Relaxed structures from a DFT study of WF6 adsorbed on Ru(0001), with a quarter layer of O in hcp hollows (2×2)

They can include metastable forms and reference structures, such as a clean host or a free molecule. Learned potentials proposed many of the starting structures, and made any amorphous part.

A slab (F6O4Ru64W), relaxed in r2SCAN+rVV10 with the first 32 atoms held:
75
Lattice="10.788 0 0 -5.394 9.3427 0 0 0 28" pbc="T T F"
Ru 0 1.557 5
Ru 2.697 1.557 5
Ru 5.394 1.557 5
Ru 8.091 1.557 5
Ru -1.349 3.893 5
Ru 1.349 3.893 5
Ru 4.045 3.893 5
Ru 6.743 3.893 5
Ru -2.697 6.229 5
Ru 0 6.229 5
Ru 2.697 6.229 5
Ru 5.394 6.229 5
Ru -4.045 8.564 5
Ru -1.349 8.564 5
Ru 1.349 8.564 5
Ru 4.045 8.564 5
Ru 1.349 0.779 7.126
Ru 4.045 0.779 7.126
Ru 6.743 0.779 7.126
Ru 9.44 0.779 7.126
Ru 0 3.114 7.126
Ru 2.697 3.114 7.126
Ru 5.394 3.114 7.126
Ru 8.091 3.114 7.126
Ru -1.349 5.45 7.126
Ru 1.349 5.45 7.126
Ru 4.045 5.45 7.126
Ru 6.743 5.45 7.126
Ru -2.697 7.786 7.126
Ru 0 7.786 7.126
Ru 2.697 7.786 7.126
Ru 5.394 7.786 7.126
Ru 5.401 1.549 9.217
Ru -2.687 6.227 9.216
Ru 2.692 6.23 9.217
Ru 4.028 8.557 9.248
Ru 2.708 1.538 9.257
Ru 8.088 1.541 9.256
Ru 0.007 1.554 9.252
Ru -1.335 3.903 9.258
Ru 1.343 3.91 9.255
Ru 4.063 3.896 9.285
Ru 6.729 3.9 9.279
Ru 0.005 6.202 9.272
Ru 5.401 6.211 9.284
Ru -4.024 8.565 9.255
Ru -1.374 8.579 9.274
Ru 1.375 8.575 9.271
Ru 6.805 0.719 11.345
Ru 1.4 0.751 11.289
Ru 9.427 0.755 11.309
Ru 0.007 3.142 11.305
Ru 2.67 3.089 11.277
Ru 8.114 3.106 11.283
Ru -1.265 5.426 11.343
Ru 1.279 5.428 11.344
Ru -0.006 7.79 11.274
Ru 5.403 7.819 11.274
Ru 2.68 7.856 11.343
Ru 3.962 0.734 11.36
Ru 5.382 3.208 11.365
Ru 4.124 5.405 11.364
Ru 6.655 5.412 11.364
Ru -2.701 7.882 11.359
O 5.396 1.555 12.468
O -2.694 6.229 12.466
O 2.706 6.223 12.485
O 9.474 0.852 13.301
F -0.13 3.129 13.346
F 8.236 3.118 13.31
W 9.449 1.953 14.711
F 0.456 1.823 15.208
F 7.648 1.792 15.163
F -1.365 3.629 15.502
F 9.448 0.623 15.997

A slab (F6O4Ru64W), relaxed in r2SCAN+rVV10 with the first 32 atoms held:
75
Lattice="10.788 0 0 -5.394 9.3427 0 0 0 28" pbc="T T F"
Ru 0 1.557 5
Ru 2.697 1.557 5
Ru 5.394 1.557 5
Ru 8.091 1.557 5
Ru -1.349 3.893 5
Ru 1.349 3.893 5
Ru 4.045 3.893 5
Ru 6.743 3.893 5
Ru -2.697 6.229 5
Ru 0 6.229 5
Ru 2.697 6.229 5
Ru 5.394 6.229 5
Ru -4.045 8.564 5
Ru -1.349 8.564 5
Ru 1.349 8.564 5
Ru 4.045 8.564 5
Ru 1.349 0.779 7.126
Ru 4.045 0.779 7.126
Ru 6.743 0.779 7.126
Ru 9.44 0.779 7.126
Ru 0 3.114 7.126
Ru 2.697 3.114 7.126
Ru 5.394 3.114 7.126
Ru 8.091 3.114 7.126
Ru -1.349 5.45 7.126
Ru 1.349 5.45 7.126
Ru 4.045 5.45 7.126
Ru 6.743 5.45 7.126
Ru -2.697 7.786 7.126
Ru 0 7.786 7.126
Ru 2.697 7.786 7.126
Ru 5.394 7.786 7.126
Ru 0.007 1.553 9.215
Ru 5.401 1.553 9.217
Ru -2.691 6.225 9.214
Ru 2.704 6.225 9.214
Ru 2.703 1.53 9.276
Ru 8.097 1.527 9.273
Ru -1.321 3.904 9.274
Ru 1.324 3.907 9.269
Ru 4.073 3.902 9.275
Ru 6.717 3.908 9.27
Ru 0.005 6.199 9.274
Ru 5.399 6.199 9.274
Ru -4.017 8.575 9.272
Ru -1.374 8.579 9.27
Ru 1.377 8.574 9.273
Ru 4.02 8.579 9.269
Ru 2.694 3.116 11.29
Ru 8.09 3.114 11.268
Ru 0 7.787 11.268
Ru 5.393 7.786 11.267
Ru 1.429 0.719 11.355
Ru 3.972 0.724 11.36
Ru 6.831 0.729 11.362
Ru 9.365 0.735 11.364
Ru -0.01 3.203 11.355
Ru 5.405 3.205 11.357
Ru -1.265 5.402 11.362
Ru 1.267 5.415 11.355
Ru 4.136 5.409 11.357
Ru 6.668 5.408 11.362
Ru -2.699 7.87 11.36
Ru 2.697 7.873 11.363
O 0.016 1.558 12.487
O 5.404 1.556 12.479
O -2.689 6.224 12.493
O 2.704 6.215 12.487
F 2.639 3.153 13.515
F 3.363 0.861 14.492
F 4.778 3.025 14.969
W 3.035 2.509 15.272
F 1.26 2.052 15.444
F 2.657 4.183 15.943
F 3.446 1.861 16.937

A slab (F6O4Ru64W), relaxed in rev-vdW-DF2 with the first 32 atoms held:
75
Lattice="10.8452 0 0 -5.4226 9.3922 0 0 0 28.1484" pbc="T T F"
Ru 0 1.565 5.027
Ru 2.711 1.565 5.027
Ru 5.423 1.565 5.027
Ru 8.134 1.565 5.027
Ru -1.356 3.914 5.027
Ru 1.356 3.914 5.027
Ru 4.066 3.914 5.027
Ru 6.779 3.914 5.027
Ru -2.711 6.262 5.027
Ru 0 6.262 5.027
Ru 2.711 6.262 5.027
Ru 5.423 6.262 5.027
Ru -4.066 8.609 5.027
Ru -1.356 8.609 5.027
Ru 1.356 8.609 5.027
Ru 4.066 8.609 5.027
Ru 1.356 0.783 7.164
Ru 4.066 0.783 7.164
Ru 6.779 0.783 7.164
Ru 9.49 0.783 7.164
Ru 0 3.131 7.164
Ru 2.711 3.131 7.164
Ru 5.423 3.131 7.164
Ru 8.134 3.131 7.164
Ru -1.356 5.479 7.164
Ru 1.356 5.479 7.164
Ru 4.066 5.479 7.164
Ru 6.779 5.479 7.164
Ru -2.711 7.827 7.164
Ru 0 7.827 7.164
Ru 2.711 7.827 7.164
Ru 5.423 7.827 7.164
Ru 2.72 1.549 9.302
Ru 0.007 1.563 9.303
Ru 5.43 1.558 9.266
Ru 8.13 1.551 9.306
Ru -1.345 3.923 9.307
Ru 1.351 3.929 9.304
Ru 4.082 3.917 9.331
Ru 6.767 3.919 9.327
Ru 0.004 6.237 9.317
Ru 5.428 6.246 9.33
Ru -2.702 6.26 9.266
Ru 2.707 6.263 9.266
Ru -4.048 8.611 9.3
Ru -1.379 8.623 9.319
Ru 1.38 8.621 9.317
Ru 4.05 8.603 9.297
Ru 1.408 0.756 11.348
Ru 2.683 3.105 11.338
Ru 8.157 3.123 11.35
Ru -0.006 7.832 11.334
Ru 5.432 7.862 11.335
Ru 3.986 0.74 11.418
Ru 6.838 0.722 11.403
Ru 9.48 0.76 11.374
Ru 0.009 3.158 11.368
Ru 5.409 3.223 11.423
Ru 4.144 5.435 11.423
Ru 6.691 5.444 11.422
Ru -1.273 5.459 11.401
Ru 1.288 5.46 11.403
Ru -2.716 7.921 11.418
Ru 2.693 7.895 11.403
O 5.424 1.565 12.534
O -2.71 6.262 12.532
O 2.722 6.256 12.553
O 9.53 0.864 13.37
F 8.272 3.143 13.382
F -0.125 3.158 13.418
W 9.509 1.954 14.802
F 7.693 1.785 15.248
F 0.475 1.829 15.289
F -1.372 3.638 15.608
F 9.515 0.603 16.085

A slab (F6O4Ru64W), relaxed in vdW-DF2 with the first 32 atoms held:
75
Lattice="11.1785 0 0 -5.5893 9.6809 0 0 0 29.0136" pbc="T T F"
Ru 0 1.613 5.181
Ru 2.795 1.613 5.181
Ru 5.589 1.613 5.181
Ru 8.384 1.613 5.181
Ru -1.398 4.034 5.181
Ru 1.398 4.034 5.181
Ru 4.191 4.034 5.181
Ru 6.987 4.034 5.181
Ru -2.795 6.455 5.181
Ru 0 6.455 5.181
Ru 2.795 6.455 5.181
Ru 5.589 6.455 5.181
Ru -4.191 8.874 5.181
Ru -1.398 8.874 5.181
Ru 1.398 8.874 5.181
Ru 4.191 8.874 5.181
Ru 1.398 0.807 7.384
Ru 4.191 0.807 7.384
Ru 6.987 0.807 7.384
Ru 9.782 0.807 7.384
Ru 0 3.227 7.384
Ru 2.795 3.227 7.384
Ru 5.589 3.227 7.384
Ru 8.384 3.227 7.384
Ru -1.398 5.647 7.384
Ru 1.398 5.647 7.384
Ru 4.191 5.647 7.384
Ru 6.987 5.647 7.384
Ru -2.795 8.068 7.384
Ru 0 8.068 7.384
Ru 2.795 8.068 7.384
Ru 5.589 8.068 7.384
Ru 5.597 1.606 9.542
Ru -2.785 6.452 9.541
Ru 2.789 6.456 9.542
Ru 0.005 1.611 9.592
Ru 2.805 1.595 9.588
Ru 8.38 1.596 9.594
Ru -1.384 4.045 9.594
Ru 4.21 4.038 9.623
Ru 6.972 4.041 9.619
Ru 1.39 4.052 9.589
Ru 0.004 6.425 9.608
Ru 5.595 6.435 9.622
Ru -4.171 8.876 9.586
Ru -1.426 8.891 9.608
Ru 1.427 8.888 9.608
Ru 4.172 8.869 9.582
Ru 1.458 0.775 11.694
Ru 9.765 0.772 11.726
Ru 2.762 3.198 11.68
Ru 8.41 3.218 11.692
Ru 0.013 3.264 11.714
Ru -0.008 8.074 11.675
Ru 5.6 8.107 11.676
Ru 7.064 0.736 11.758
Ru 4.092 0.756 11.773
Ru 5.574 3.334 11.78
Ru -1.297 5.619 11.755
Ru 1.315 5.617 11.757
Ru 4.281 5.596 11.778
Ru 6.885 5.606 11.778
Ru -2.802 8.182 11.772
Ru 2.778 8.153 11.756
O 5.59 1.608 12.867
O -2.79 6.459 12.865
O 2.801 6.45 12.888
O 9.837 0.889 13.784
F -0.126 3.238 13.814
F 8.555 3.231 13.772
W 9.826 1.992 15.227
F 0.501 1.83 15.675
F 7.973 1.809 15.65
F -1.378 3.694 16.067
F 9.83 0.666 16.578
